Relaxed structures: FrBrCl3

One point defect at a time was put into FrBrCl3: Cl vacancy (site 1 of 6); Br-on-Cl antisite (site 4 of 6); Br vacancy (4-fold site). The perfect cell has 30 atoms. Its lattice was held, and the atoms relaxed.

FrBrCl3 (P1), relaxed in r2SCAN:
30
Lattice="-7.5467 -7.1524 0.0852 5.6104 1.2936 9.4084 -9.2411 7.1265 0.0489" pbc="T T T"
Fr -16.713 0.021 0.147
Fr -11.117 0.03 0.102
Fr -5.521 0.038 0.057
Cl -9.311 -3.597 0.52
Cl -3.715 -3.589 0.475
Cl -7.36 3.546 0.479
Cl -8.36 0.28 2.325
Cl -2.764 0.289 2.28
Cl -13.956 0.271 2.37
Br -5.583 -4.604 2.544
Br -9.229 2.531 2.548
Br -3.633 2.54 2.504
Cl -6.38 -2.354 2.721
Cl -10.025 4.781 2.726
Cl -4.429 4.79 2.681
Fr -3.552 -2.091 4.938
Fr -7.198 5.045 4.942
Fr -9.148 -2.099 4.982
Cl -0.839 -0.25 6.426
Cl -4.484 6.886 6.43
Br -4.506 -5.601 6.53
Cl -6.435 -0.258 6.471
Br -8.151 1.534 6.534
Br -2.555 1.543 6.49
Cl -4.196 3.224 6.64
Cl -6.147 -3.92 6.681
Cl -9.792 3.215 6.685
Cl -2.423 -1.505 8.506
Cl -6.068 5.63 8.51
Cl -8.019 -1.514 8.55

FrBrCl3 (P1), relaxed in PBEsol:
30
Lattice="-7.4621 -7.0247 0.0255 5.5851 1.3086 9.3531 -9.1347 6.9967 0.0392" pbc="T T T"
Fr -10.995 0.011 0.044
Fr -5.462 0.02 0.023
Fr -16.527 0.001 0.066
Cl -9.221 -3.552 0.484
Cl -3.688 -3.542 0.462
Cl -7.291 3.464 0.48
Cl -8.252 0.258 2.238
Cl -2.72 0.268 2.216
Cl -13.784 0.249 2.259
Br -5.479 -4.504 2.465
Br -9.082 2.502 2.483
Br -3.549 2.511 2.461
Cl -6.28 -2.273 2.689
Cl -9.882 4.733 2.706
Cl -4.35 4.743 2.685
Fr -9.03 -2.025 4.901
Fr -3.498 -2.015 4.879
Fr -7.1 4.991 4.897
Br -4.435 -5.47 6.437
Cl -6.359 -0.26 6.412
Cl -0.827 -0.251 6.39
Br -2.505 1.546 6.433
Cl -4.429 6.755 6.408
Br -8.038 1.536 6.455
Cl -6.055 -3.791 6.593
Cl -9.658 3.215 6.611
Cl -4.125 3.224 6.589
Cl -7.886 -1.457 8.4
Cl -2.354 -1.448 8.379
Cl -5.956 5.558 8.396

A neutral Cl vacancy (site 1 of 6) in FrBrCl3 (P1), 30-atom cell, spin-polarized, relaxed in r2SCAN:
29
Lattice="-7.5467 -7.1524 0.0852 5.6104 1.2936 9.4084 -9.2411 7.1265 0.0489" pbc="T T T"
Fr -7.558 -6.989 0.103
Fr -5.459 -0.111 0.099
Cl -7.272 3.403 0.377
Cl -9.352 -3.602 0.534
Cl -3.706 -3.563 0.475
Cl -8.364 0.26 2.246
Cl -13.956 0.256 2.293
Cl -2.759 0.294 2.377
Br -9.189 2.524 2.481
Br -3.663 2.535 2.53
Br -5.602 -4.645 2.561
Cl -4.504 4.776 2.63
Cl -9.959 4.778 2.672
Cl -6.42 -2.405 2.825
Fr -3.48 -2.232 4.905
Fr -9.298 -1.922 4.949
Fr -7.209 5.196 4.959
Cl -6.346 -0.382 6.389
Cl -0.896 -0.269 6.434
Br -8.039 1.455 6.501
Br -2.568 1.581 6.514
Cl -4.56 6.971 6.51
Cl -9.638 3.166 6.695
Cl -4.17 3.292 6.68
Br -4.676 -5.264 6.822
Cl -7.897 -1.725 8.446
Cl -2.467 -1.527 8.502
Cl -6.09 5.716 8.505
Fr -5.514 1.293 9.446

A neutral Cl vacancy (site 1 of 6) in FrBrCl3 (P1), 30-atom cell, spin-polarized, relaxed in PBEsol:
29
Lattice="-7.4621 -7.0247 0.0255 5.5851 1.3086 9.3531 -9.1347 6.9967 0.0392" pbc="T T T"
Fr -7.481 -6.867 0.037
Fr -5.385 -0.132 0.065
Cl -7.207 3.326 0.381
Cl -9.266 -3.56 0.49
Cl -3.694 -3.512 0.469
Cl -13.793 0.234 2.19
Cl -8.261 0.231 2.156
Cl -2.716 0.279 2.318
Br -9.048 2.488 2.411
Br -5.504 -4.541 2.486
Br -3.583 2.514 2.483
Cl -4.426 4.739 2.627
Cl -9.82 4.729 2.654
Cl -6.319 -2.322 2.8
Fr -3.423 -2.17 4.848
Fr -9.179 -1.847 4.864
Fr -7.111 5.138 4.914
Cl -6.261 -0.39 6.332
Cl -0.881 -0.255 6.391
Br -7.914 1.442 6.423
Br -2.517 1.592 6.455
Cl -4.51 6.836 6.496
Cl -9.498 3.149 6.614
Cl -4.101 3.303 6.621
Br -4.577 -5.131 6.732
Cl -7.768 -1.662 8.299
Cl -2.401 -1.468 8.371
Cl -5.987 5.647 8.402
Fr -5.415 1.308 9.331

A neutral Br-on-Cl antisite (site 4 of 6) in FrBrCl3 (P1), 30-atom cell, relaxed in r2SCAN:
30
Lattice="-7.5467 -7.1524 0.0852 5.6104 1.2936 9.4084 -9.2411 7.1265 0.0489" pbc="T T T"
Fr -7.544 -7.047 0.119
Fr -11.141 -0.089 0.135
Fr -5.455 0.176 0.087
Cl -7.375 3.539 0.446
Cl -3.71 -3.595 0.465
Cl -9.258 -3.628 0.562
Cl -8.347 0.291 2.28
Cl -14.001 0.265 2.366
Cl -2.783 0.272 2.408
Br -5.591 -4.593 2.523
Br -9.221 2.535 2.521
Br -3.7 2.5 2.639
Cl -6.346 -2.33 2.682
Cl -10.019 4.782 2.713
Cl -4.499 4.756 2.749
Fr -3.558 -2.156 4.902
Fr -9.133 -2.084 4.915
Fr -7.225 5.042 4.966
Cl -6.396 -0.285 6.438
Cl -4.477 6.891 6.43
Br -4.521 -5.623 6.485
Cl -0.842 -0.221 6.469
Br -8.129 1.49 6.496
Br -2.569 1.65 6.535
Cl -6.19 -3.959 6.586
Cl -9.799 3.147 6.644
Cl -4.163 3.303 6.737
Br -2.292 -1.434 8.426
Cl -8.019 -1.552 8.515
Cl -6.064 5.64 8.509

A neutral Br-on-Cl antisite (site 4 of 6) in FrBrCl3 (P1), 30-atom cell, relaxed in PBEsol:
30
Lattice="-7.4621 -7.0247 0.0255 5.5851 1.3086 9.3531 -9.1347 6.9967 0.0392" pbc="T T T"
Fr -7.453 -6.944 0.054
Fr -11.013 -0.094 0.08
Fr -5.393 0.163 0.059
Cl -9.152 -3.589 0.52
Cl -3.69 -3.548 0.45
Cl -7.299 3.457 0.454
Cl -8.244 0.263 2.2
Cl -13.827 0.243 2.264
Cl -2.738 0.243 2.332
Br -5.493 -4.496 2.445
Br -9.079 2.501 2.459
Cl -6.262 -2.251 2.643
Br -3.616 2.466 2.587
Cl -9.88 4.73 2.699
Cl -4.413 4.708 2.744
Fr -3.512 -2.079 4.838
Fr -9.022 -2.018 4.84
Fr -7.12 4.971 4.913
Br -4.45 -5.489 6.399
Cl -6.329 -0.286 6.39
Cl -0.807 -0.184 6.394
Br -8.024 1.492 6.424
Cl -4.426 6.766 6.412
Cl -6.097 -3.826 6.505
Br -2.512 1.655 6.463
Cl -9.672 3.148 6.577
Cl -4.109 3.298 6.682
Br -2.217 -1.38 8.307
Cl -7.88 -1.488 8.375
Cl -5.956 5.566 8.394
